Relaxed structures from a DFT study of an O vacancy holding one H in amorphous In-W oxide (In:W = 14:1)

They can include metastable forms and reference structures, such as a clean host or a free molecule. Learned potentials proposed many of the starting structures, and made any amorphous part.

A periodic cell (In56O96W4), relaxed in r2SCAN:
156
Lattice="12.7187 0 0 0 12.7187 0 0 0 12.7187" pbc="T T T"
In 12.357 11.721 0.042
In 4.954 1.351 0.117
In 11.706 2.217 0.115
In 12.125 8.067 0.306
O 9.339 12.139 0.278
In 7.515 6.958 0.479
In 9.481 9.85 0.639
O 5.709 7.958 0.669
O 6.55 12.304 0.675
In 2.313 7 0.76
In 3.191 11.064 0.844
In 7.832 3.474 0.994
In 4.583 4.654 1.009
O 3.064 8.965 1.002
O 3.377 0.569 1.168
O 0.201 3.406 1.281
O 9.925 1.95 1.368
O 10.41 8.111 1.4
O 11.977 0.473 1.511
In 1.922 2.215 1.492
O 5.925 2.594 1.456
O 6.472 5.254 1.494
O 0.499 6.818 1.812
W 9.927 0.223 1.905
O 10.586 5.118 2.035
O 10.662 11.054 2.013
O 3.239 3.626 2.141
O 3.74 6.325 2.137
O 7.847 10.18 2.072
O 5.131 10.464 2.247
W 6.571 11.542 2.324
In 4.488 8.301 2.386
O 8.014 7.309 2.54
O 8.259 0.103 2.702
O 2.47 11.358 2.785
In 12.438 4.594 2.951
O 7.921 3.264 3.097
In 10.048 6.903 3.148
O 5.634 0.206 3.157
O 1.582 1.47 3.376
In 3.417 0.332 3.494
In 6.747 5.82 3.507
In 6.063 2.366 3.649
O 10.442 0.4 3.724
O 0.107 9.059 3.853
In 11.179 10.29 3.869
In 12.417 1.089 3.983
O 11.498 3.036 4.029
In 0.945 7.179 4.001
O 5.754 7.791 4.015
In 7.668 8.924 3.979
O 1.405 5.101 4.137
In 3.279 4.191 4.199
O 2.814 8.487 4.154
O 4.018 2.171 4.328
In 9.535 3.654 4.324
O 11.653 6.181 4.341
O 9.816 8.719 4.292
In 1.651 10.365 4.343
O 7.182 11.059 4.317
O 5.526 4.431 4.531
O 8.628 5.612 4.508
O 12.659 11.735 4.546
In 8.851 12.584 5.033
O 3.877 12.188 5.416
O 6.174 1.409 5.565
O 8.969 1.984 5.649
In 4.216 8.021 5.63
O 10.161 11.03 5.592
O 3.605 5.862 5.793
In 5.936 11.822 5.908
O 7.882 8.111 5.99
O 12.423 1.291 6.145
O 0.707 7.021 6.301
In 4.134 1.514 6.435
O 2.828 3.43 6.394
O 10.154 4.311 6.394
O 5.246 9.861 6.36
In 11.682 5.754 6.463
O 1.434 10.63 6.456
In 8.492 6.023 6.576
In 9.765 9.132 6.576
In 12.147 11.755 6.692
O 7.724 12.484 6.748
In 5.226 4.853 6.778
In 10.668 2.276 6.872
In 1.958 5.363 6.985
In 7.317 2.198 7.126
In 1.227 2.283 7.152
O 7.245 4.483 7.225
O 10.195 7.093 7.221
O 5.36 7.173 7.166
O 0.226 4.142 7.315
In 3.398 10.978 7.287
O 3.039 8.733 7.422
In 0.908 8.797 7.423
O 2.482 0.665 7.469
O 11.648 9.736 7.47
O 10.539 0.212 7.605
In 6.647 8.804 7.578
O 5.263 2.762 7.775
O 5.072 12.206 7.931
O 8.378 9.989 8.031
In 8.66 12.149 8.525
O 7.713 6.913 8.592
O 2.186 6.338 8.806
In 3.987 7.407 8.827
O 8.119 1.524 8.942
O 11.926 5.87 8.934
O 10.633 2.625 8.972
O 5.215 5.524 9.006
O 0.125 11.828 9.001
O 0.542 1.951 9.185
O 2.954 11.02 9.397
In 1.913 0.227 9.495
In 11.444 0.631 9.539
In 12.238 3.848 9.523
In 10.13 6.755 9.452
O 0.585 8.868 9.537
O 3.104 3.587 9.631
W 6.925 5.582 9.673
O 6.094 9.066 9.672
In 11.529 10.132 9.703
O 8.897 5.1 9.765
In 5.051 2.488 9.858
O 10.018 8.709 9.898
O 10.095 11.694 10.034
In 5.012 11.916 10.043
O 6.807 3.771 10.122
In 8.929 3.052 10.238
In 0.648 6.786 10.221
In 8.139 9.555 10.171
O 3.658 0.884 10.33
O 7.325 11.537 10.251
O 3.608 8.138 10.697
In 2.181 9.66 10.843
O 0.938 4.726 10.878
O 5.993 0.987 11.09
O 6.625 6.484 11.148
W 2.536 3.863 11.283
O 10.999 3.607 11.427
O 12.027 0.659 11.532
O 11.414 6.713 11.501
In 7.857 0.224 11.696
In 5.311 8.888 11.652
O 4.469 10.81 11.82
O 4.375 3.289 11.948
O 1.188 7.908 11.933
O 8.388 2.209 12.042
O 1.815 2.41 12.047
O 11.455 9.966 12.128
O 8.087 8.863 12.152
O 1.545 11.147 12.2
O 3.046 5.375 12.263
O 8.588 5.185 12.694
In 10.623 5.247 12.693

A periodic cell (HIn56O95W4, charge +1), relaxed in r2SCAN:
156
Lattice="12.7187 0 0 0 12.7187 0 0 0 12.7187" pbc="T T T"
In 11.725 2.165 0.028
In 10.583 5.18 0.002
In 12.374 11.668 0.04
In 5.132 1.351 0.107
O 9.304 12.04 0.22
In 12.106 8.011 0.288
In 7.504 6.942 0.504
In 9.435 9.804 0.629
O 6.417 12.314 0.629
O 5.683 7.915 0.697
In 2.292 6.952 0.79
In 3.223 11.067 0.843
O 9.77 1.874 1.043
O 2.984 8.948 1.021
O 3.448 0.578 1.132
In 7.675 3.54 1.13
In 4.52 4.635 1.092
O 0.168 3.34 1.245
O 10.36 8.041 1.35
O 11.903 0.458 1.444
In 1.938 2.169 1.457
O 6.428 5.296 1.549
O 5.664 2.731 1.629
W 9.879 0.207 1.808
O 0.459 6.719 1.815
O 7.788 10.171 2.012
O 10.589 11.037 2
O 2.986 3.767 2.135
O 10.54 5.047 2.074
O 3.716 6.336 2.21
O 5.081 10.454 2.212
W 6.527 11.542 2.242
In 4.439 8.324 2.392
O 7.99 7.343 2.546
O 8.23 0.078 2.627
O 2.468 11.351 2.772
In 12.476 4.592 2.916
O 7.94 3.12 3.118
In 10.017 6.891 3.145
O 5.629 0.176 3.179
O 1.561 1.397 3.313
In 3.426 0.328 3.45
In 6.669 5.909 3.546
O 10.41 0.471 3.614
In 6.02 2.371 3.681
O 0.092 9.066 3.744
In 11.151 10.272 3.839
In 12.407 1.072 3.952
O 11.542 3.038 4.047
In 0.907 7.191 4.007
O 5.718 7.829 4.033
In 7.644 8.957 3.979
In 9.569 3.689 4.247
In 3.247 4.22 4.185
O 1.361 5.119 4.245
O 2.772 8.495 4.188
O 3.965 2.194 4.28
O 11.627 6.191 4.332
O 9.792 8.71 4.294
In 1.618 10.37 4.317
O 7.17 11.043 4.271
O 8.579 5.605 4.467
O 12.617 11.719 4.511
O 5.512 4.452 4.552
In 8.834 12.585 4.919
O 3.837 12.262 5.44
O 6.14 1.417 5.545
O 9.007 1.994 5.566
O 10.152 11.044 5.562
In 4.191 8.053 5.653
O 3.607 5.89 5.809
In 5.906 11.82 5.834
O 7.857 8.12 6.009
O 12.485 1.242 6.136
O 10.148 4.341 6.333
O 0.681 7.051 6.305
O 5.229 9.858 6.311
In 4.113 1.572 6.369
O 2.78 3.406 6.353
O 1.43 10.664 6.446
In 11.666 5.776 6.462
In 8.507 6.047 6.534
In 9.749 9.139 6.569
O 7.713 12.459 6.613
In 10.728 2.303 6.748
In 12.097 11.735 6.656
In 5.247 4.914 6.759
In 1.91 5.342 6.893
In 7.352 2.305 6.964
In 1.251 2.241 7.196
O 7.269 4.542 7.223
O 5.349 7.202 7.219
O 0.211 4.099 7.318
O 10.172 7.099 7.251
In 3.384 11.031 7.296
In 0.912 8.822 7.427
O 3.038 8.785 7.482
O 11.64 9.713 7.451
O 10.519 0.24 7.572
O 5.266 2.852 7.648
In 6.625 8.867 7.595
O 2.617 0.723 7.67
O 5.127 12.088 7.929
O 8.374 10.028 8.024
In 8.63 12.206 8.385
O 7.663 6.952 8.647
O 8.054 1.598 8.757
O 10.756 2.655 8.828
O 2.192 6.244 8.762
In 3.943 7.332 8.803
O 11.966 5.899 8.923
O 0.046 11.796 8.944
O 5.276 5.438 9.037
O 0.588 1.884 9.24
In 1.785 0.144 9.546
In 11.389 0.627 9.505
In 12.309 3.866 9.492
In 10.172 6.755 9.493
O 2.957 11.153 9.484
O 3.164 3.396 9.632
O 0.655 8.875 9.553
In 5.171 2.596 9.692
O 8.923 5.077 9.737
W 6.985 5.594 9.691
O 6.114 9.379 9.691
In 11.562 10.094 9.697
O 10.023 8.712 9.911
In 5.212 11.614 9.983
O 10.036 11.628 9.982
In 9.088 2.977 10.105
O 6.901 3.715 10.205
In 0.708 6.762 10.215
In 8.234 9.753 10.188
O 7.381 11.765 10.267
O 4.867 0.862 10.747
O 3.681 8.089 10.668
O 1.032 4.676 10.826
In 2.284 9.632 10.917
O 6.635 6.504 11.153
In 8.546 0.452 11.337
W 2.628 3.799 11.288
O 11.001 3.592 11.375
O 12.101 0.58 11.465
H 7.029 2.746 11.533
O 11.396 6.636 11.511
In 5.407 8.813 11.648
O 4.408 10.665 11.785
O 1.193 7.869 11.938
O 1.892 2.328 12.003
O 4.426 3.339 11.955
O 8.017 8.874 12.099
O 11.459 9.925 12.129
O 1.576 11.189 12.165
O 7.197 2.106 12.267
O 3.036 5.355 12.28
O 8.536 5.106 12.707

A periodic cell (HIn56O95W4, charge +1), relaxed in HSE06:
156
Lattice="12.7187 0 0 0 12.7187 0 0 0 12.7187" pbc="T T T"
In 11.733 2.15 0.044
O 8.526 5.133 0.042
In 5.14 1.373 0.126
O 9.308 12.039 0.235
In 12.095 8.009 0.279
In 7.505 6.968 0.505
O 5.711 7.958 0.661
In 9.448 9.806 0.652
O 6.429 12.342 0.664
In 2.29 7.001 0.77
In 3.222 11.079 0.838
O 3.039 8.966 0.982
O 3.459 0.58 1.141
O 9.797 1.843 1.064
In 7.63 3.577 1.148
In 4.491 4.654 1.118
O 0.174 3.29 1.284
O 11.895 0.408 1.414
O 10.397 8.086 1.396
In 1.96 2.171 1.492
O 6.396 5.323 1.558
O 5.651 2.745 1.655
W 9.896 0.19 1.82
O 0.483 6.8 1.806
O 10.594 5.091 2.035
O 7.784 10.176 2.011
O 10.569 11.03 2.034
O 2.994 3.768 2.179
O 3.714 6.377 2.159
O 5.1 10.462 2.199
W 6.538 11.543 2.253
In 4.471 8.331 2.362
O 7.998 7.336 2.55
O 8.253 0.054 2.657
O 2.51 11.322 2.795
In 12.469 4.584 2.913
O 7.926 3.14 3.122
In 10.029 6.893 3.135
O 5.642 0.167 3.202
O 1.558 1.341 3.31
In 3.441 0.304 3.463
In 6.678 5.903 3.547
O 10.427 0.472 3.614
In 6.008 2.372 3.688
O 0.09 9.066 3.836
In 11.152 10.258 3.85
In 12.407 1.078 3.972
O 11.525 3.039 4.015
In 0.913 7.192 3.994
O 5.72 7.821 4.018
In 7.651 8.946 3.978
In 3.229 4.203 4.222
O 1.362 5.132 4.198
O 2.77 8.491 4.203
O 3.957 2.178 4.288
In 9.561 3.665 4.259
O 11.63 6.188 4.324
O 9.786 8.701 4.305
In 1.62 10.371 4.33
O 7.149 11.012 4.266
O 5.494 4.465 4.55
O 8.586 5.591 4.459
O 12.612 11.721 4.536
In 8.837 12.571 4.909
O 3.862 12.256 5.46
O 6.135 1.428 5.553
O 8.998 1.978 5.563
In 4.199 8.049 5.645
O 10.143 11.033 5.552
O 3.606 5.891 5.843
In 5.907 11.805 5.833
O 7.855 8.11 6.015
O 12.452 1.271 6.139
O 2.75 3.423 6.33
O 10.16 4.314 6.324
O 0.677 7.032 6.319
O 5.232 9.847 6.328
In 4.11 1.579 6.358
In 11.667 5.758 6.434
In 8.514 6.046 6.514
O 1.453 10.662 6.451
In 9.741 9.127 6.566
In 12.075 11.728 6.647
O 7.712 12.415 6.59
In 10.685 2.278 6.776
In 5.253 4.929 6.757
In 7.339 2.335 6.94
In 1.915 5.36 6.929
In 1.223 2.271 7.166
O 7.268 4.541 7.168
O 10.178 7.071 7.234
O 5.345 7.217 7.231
O 0.221 4.13 7.334
In 3.411 10.983 7.296
In 0.909 8.82 7.401
O 11.637 9.704 7.418
O 3.03 8.771 7.473
O 10.509 0.228 7.571
O 2.605 0.777 7.622
O 5.247 2.869 7.636
In 6.633 8.863 7.605
O 8.373 10.017 8.024
O 5.115 12.056 7.955
In 8.614 12.206 8.377
O 7.683 6.911 8.643
O 8.073 1.607 8.688
O 10.761 2.642 8.842
O 2.201 6.252 8.786
In 3.938 7.342 8.798
O 0.019 11.792 8.906
O 5.297 5.445 9.032
O 11.954 5.88 8.961
O 0.581 1.875 9.209
In 1.759 0.141 9.432
In 11.374 0.61 9.502
In 12.305 3.853 9.508
In 10.159 6.731 9.482
O 0.633 8.874 9.523
O 2.923 11.174 9.475
In 11.538 10.072 9.646
In 5.167 2.613 9.675
O 3.184 3.396 9.677
W 6.994 5.58 9.694
O 6.149 9.361 9.712
O 8.923 5.047 9.76
O 10.018 8.688 9.865
O 10.041 11.601 9.951
In 5.229 11.655 10.001
In 9.074 2.935 10.091
O 6.894 3.702 10.19
In 0.696 6.755 10.213
In 8.247 9.747 10.195
O 7.401 11.769 10.263
O 3.667 8.152 10.631
O 4.936 0.904 10.76
O 1.037 4.664 10.813
In 2.236 9.648 10.883
O 6.659 6.476 11.147
W 2.625 3.808 11.318
In 8.55 0.452 11.361
O 11.015 3.575 11.398
O 12.085 0.589 11.45
O 11.377 6.638 11.526
H 7.029 2.757 11.554
In 5.363 8.856 11.639
O 4.43 10.721 11.773
O 1.178 7.878 11.911
O 1.89 2.357 12.041
O 4.399 3.36 12.015
O 8.091 8.862 12.101
O 11.454 9.921 12.131
O 1.568 11.146 12.192
O 7.198 2.146 12.303
O 2.999 5.365 12.291
In 10.562 5.168 12.695
In 12.367 11.665 12.705

A periodic cell (HIn56O95W4, charge +1), relaxed in r2SCAN:
156
Lattice="12.7187 0 0 0 12.7187 0 0 0 12.7187" pbc="T T T"
In 4.922 1.333 0.015
In 11.661 2.238 0.128
In 12.383 11.735 0.054
In 12.145 8.076 0.311
O 9.356 12.133 0.29
In 7.533 6.977 0.492
O 5.723 7.951 0.707
In 9.487 9.848 0.656
O 6.529 12.29 0.653
In 2.312 6.961 0.781
In 3.206 11.042 0.85
In 7.825 3.509 0.987
In 4.603 4.63 0.986
O 3.041 8.938 1.027
O 3.388 0.564 1.139
O 0.198 3.405 1.27
O 9.911 1.947 1.378
O 5.91 2.589 1.399
O 10.393 8.074 1.366
O 11.977 0.474 1.528
In 1.911 2.199 1.48
O 6.482 5.257 1.486
O 0.487 6.8 1.815
W 9.942 0.219 1.927
O 10.654 11.048 2.036
O 3.206 3.642 2.09
O 10.573 5.101 2.053
O 7.847 10.181 2.081
O 3.753 6.295 2.154
O 5.133 10.458 2.255
W 6.568 11.538 2.323
In 4.476 8.287 2.403
O 8.017 7.322 2.55
O 8.259 0.102 2.697
O 2.482 11.357 2.783
In 12.438 4.585 2.963
O 5.634 0.207 3.145
O 7.921 3.281 3.086
In 10.048 6.91 3.159
O 1.583 1.457 3.361
In 3.426 0.343 3.468
In 6.746 5.831 3.502
In 6.064 2.372 3.601
O 10.444 0.411 3.741
O 0.089 9.059 3.836
In 11.161 10.29 3.896
In 12.43 1.091 4.002
In 0.923 7.181 4.011
O 5.752 7.79 4.027
In 7.659 8.932 4.001
O 11.503 3.034 4.064
In 3.298 4.234 4.139
O 1.406 5.106 4.162
O 2.796 8.482 4.158
O 4.024 2.205 4.264
In 9.534 3.678 4.327
O 9.804 8.721 4.313
In 1.632 10.363 4.322
O 7.18 11.075 4.318
O 11.645 6.176 4.355
O 5.523 4.448 4.52
O 8.62 5.633 4.522
O 12.646 11.733 4.543
In 8.84 12.604 5.029
O 3.867 12.264 5.425
O 6.181 1.442 5.531
In 4.209 8.04 5.633
O 10.148 11.05 5.616
O 9.004 2.004 5.655
O 3.606 5.871 5.806
In 5.932 11.842 5.901
O 7.864 8.163 6.032
O 12.481 1.271 6.175
O 0.686 7.022 6.311
O 5.226 9.872 6.313
In 4.138 1.579 6.368
O 2.805 3.404 6.366
O 10.149 4.332 6.407
O 1.426 10.656 6.445
In 11.658 5.775 6.499
In 8.475 6.077 6.583
In 9.744 9.173 6.621
In 12.146 11.764 6.694
O 7.718 12.542 6.747
In 5.237 4.884 6.758
In 10.727 2.311 6.857
In 1.923 5.327 6.924
In 7.337 2.241 7.082
In 1.268 2.246 7.234
O 7.248 4.53 7.229
O 5.344 7.215 7.196
O 0.204 4.089 7.341
O 10.17 7.127 7.256
In 3.37 11.021 7.262
In 0.899 8.812 7.418
O 3.017 8.754 7.423
O 11.654 9.761 7.483
O 10.57 0.243 7.632
O 2.608 0.699 7.607
In 6.61 8.874 7.61
O 5.278 2.791 7.735
O 5.114 12.106 7.918
O 8.346 10.069 8.059
In 8.674 12.248 8.519
O 7.637 6.986 8.623
O 2.154 6.265 8.782
In 3.914 7.356 8.786
O 8.064 1.595 8.95
O 11.913 5.872 8.93
O 10.663 2.612 8.977
O 5.207 5.507 9.009
O 0.185 11.828 9.081
O 0.618 1.922 9.276
O 2.973 11.029 9.418
In 12.248 3.848 9.528
In 10.143 6.792 9.49
O 0.614 8.859 9.54
In 2.059 0.25 9.622
In 11.496 0.62 9.558
O 3.105 3.494 9.615
O 8.871 5.154 9.745
W 6.909 5.633 9.685
O 6.084 9.376 9.705
In 11.571 10.148 9.722
In 5.1 2.558 9.808
O 10.028 8.752 9.895
In 5.094 11.577 9.947
O 10.06 11.667 10.031
In 8.955 3.103 10.217
O 6.814 3.801 10.154
In 0.648 6.781 10.214
In 8.209 9.731 10.199
O 7.294 11.739 10.3
O 4.055 0.785 10.466
O 3.651 8.121 10.656
O 0.951 4.712 10.87
In 2.211 9.636 10.868
O 6.573 6.562 11.146
W 2.546 3.849 11.263
H 6.185 1.288 11.37
O 10.986 3.642 11.426
O 11.425 6.727 11.494
O 11.985 0.671 11.565
In 5.352 8.819 11.659
In 7.877 0.288 11.805
O 4.459 10.726 11.834
O 4.41 3.308 11.884
O 1.213 7.888 11.935
O 8.409 2.257 12.03
O 1.875 2.373 12.024
O 8.064 8.928 12.132
O 11.482 9.974 12.15
O 1.575 11.185 12.173
O 3.055 5.357 12.251
O 8.591 5.219 12.669
In 10.629 5.28 12.714

A periodic cell (HIn56O95W4, charge +1), relaxed in HSE06:
156
Lattice="12.7187 0 0 0 12.7187 0 0 0 12.7187" pbc="T T T"
In 4.92 1.385 0.047
O 8.587 5.218 0.002
In 11.664 2.216 0.142
In 12.132 8.084 0.3
O 9.362 12.112 0.314
In 7.536 6.988 0.492
In 2.319 7.041 0.747
O 5.758 7.991 0.672
In 9.492 9.841 0.695
O 6.576 12.263 0.712
In 3.205 11.07 0.827
In 7.796 3.513 0.992
In 4.574 4.674 0.999
O 3.127 8.976 0.959
O 3.397 0.577 1.141
O 0.195 3.35 1.309
O 9.91 1.903 1.364
O 5.913 2.594 1.427
O 10.421 8.101 1.406
O 11.956 0.42 1.496
In 1.936 2.216 1.516
O 6.457 5.266 1.489
O 0.529 6.931 1.802
W 9.96 0.194 1.942
O 10.642 5.145 2.016
O 3.226 3.657 2.121
O 3.752 6.356 2.085
O 7.848 10.158 2.117
O 10.629 11.033 2.089
O 5.155 10.454 2.287
In 4.514 8.303 2.376
W 6.585 11.521 2.365
O 8.028 7.297 2.554
O 8.289 0.063 2.74
O 2.511 11.335 2.785
In 12.427 4.56 2.975
O 7.917 3.281 3.089
O 5.651 0.199 3.168
In 10.063 6.905 3.151
O 1.579 1.405 3.355
In 3.441 0.315 3.478
In 6.757 5.813 3.496
In 6.058 2.371 3.609
O 10.461 0.423 3.743
In 11.166 10.27 3.922
In 12.432 1.092 4.028
O 11.483 3.026 4.044
In 0.934 7.182 3.989
O 5.759 7.778 4.015
In 7.67 8.909 4.005
O 0.094 9.057 3.956
O 1.418 5.121 4.084
In 3.281 4.208 4.18
O 2.808 8.483 4.162
O 4.018 2.186 4.259
In 9.521 3.649 4.348
O 11.656 6.167 4.347
O 9.803 8.699 4.329
In 1.642 10.367 4.328
O 7.171 11.048 4.339
O 5.506 4.457 4.514
O 8.624 5.609 4.521
O 12.646 11.734 4.572
In 8.848 12.588 5.026
O 3.888 12.254 5.434
O 6.169 1.454 5.544
In 4.221 8.037 5.626
O 10.138 11.037 5.609
O 8.989 1.99 5.663
O 3.607 5.87 5.841
In 5.934 11.833 5.91
O 7.861 8.154 6.045
O 12.449 1.299 6.181
In 4.129 1.588 6.348
O 2.764 3.421 6.321
O 0.688 6.995 6.322
O 5.23 9.86 6.331
O 10.17 4.303 6.404
O 1.454 10.651 6.444
In 11.66 5.759 6.478
In 8.477 6.078 6.564
In 9.735 9.162 6.618
In 12.152 11.761 6.698
O 7.72 12.52 6.734
In 5.251 4.904 6.752
In 10.682 2.284 6.888
In 1.936 5.345 6.975
In 7.316 2.253 7.074
In 1.239 2.277 7.202
O 7.25 4.533 7.191
O 10.172 7.101 7.241
O 5.339 7.234 7.212
In 3.397 10.972 7.261
O 0.222 4.125 7.366
O 3.01 8.738 7.418
In 0.897 8.805 7.379
O 11.655 9.751 7.445
O 2.591 0.75 7.547
O 10.57 0.229 7.629
In 6.616 8.874 7.628
O 5.248 2.824 7.708
O 5.107 12.073 7.924
O 8.349 10.059 8.065
In 8.669 12.245 8.512
O 7.652 6.949 8.626
O 2.156 6.284 8.816
In 3.911 7.368 8.792
O 8.088 1.601 8.896
O 10.665 2.593 9
O 5.215 5.52 9.007
O 11.887 5.854 8.964
O 0.182 11.828 9.028
O 0.619 1.921 9.248
O 2.966 11.055 9.413
In 2.073 0.275 9.53
In 11.508 0.604 9.546
In 12.237 3.836 9.538
In 10.115 6.772 9.472
O 0.588 8.858 9.5
O 3.085 3.547 9.639
W 6.911 5.615 9.681
O 6.122 9.366 9.734
In 11.548 10.129 9.657
In 5.042 2.612 9.78
O 8.864 5.123 9.773
O 10.021 8.731 9.858
In 5.097 11.639 9.955
O 10.083 11.647 9.994
O 6.791 3.775 10.112
In 8.931 3.068 10.216
In 0.615 6.782 10.211
In 8.22 9.73 10.214
O 7.32 11.76 10.307
O 4.036 0.837 10.369
O 3.648 8.202 10.627
In 2.154 9.653 10.815
O 0.931 4.707 10.876
O 6.598 6.509 11.144
W 2.527 3.878 11.286
H 6.12 1.194 11.42
O 11.987 0.679 11.546
O 10.984 3.615 11.45
O 11.414 6.728 11.511
In 5.31 8.893 11.671
O 4.518 10.823 11.84
In 7.861 0.261 11.864
O 4.398 3.333 11.905
O 1.197 7.908 11.897
O 8.35 2.245 12.023
O 1.885 2.412 12.059
O 8.132 8.917 12.138
O 11.476 9.974 12.164
O 1.571 11.156 12.174
O 3.023 5.377 12.257
In 10.616 5.265 12.689
In 12.379 11.732 12.715
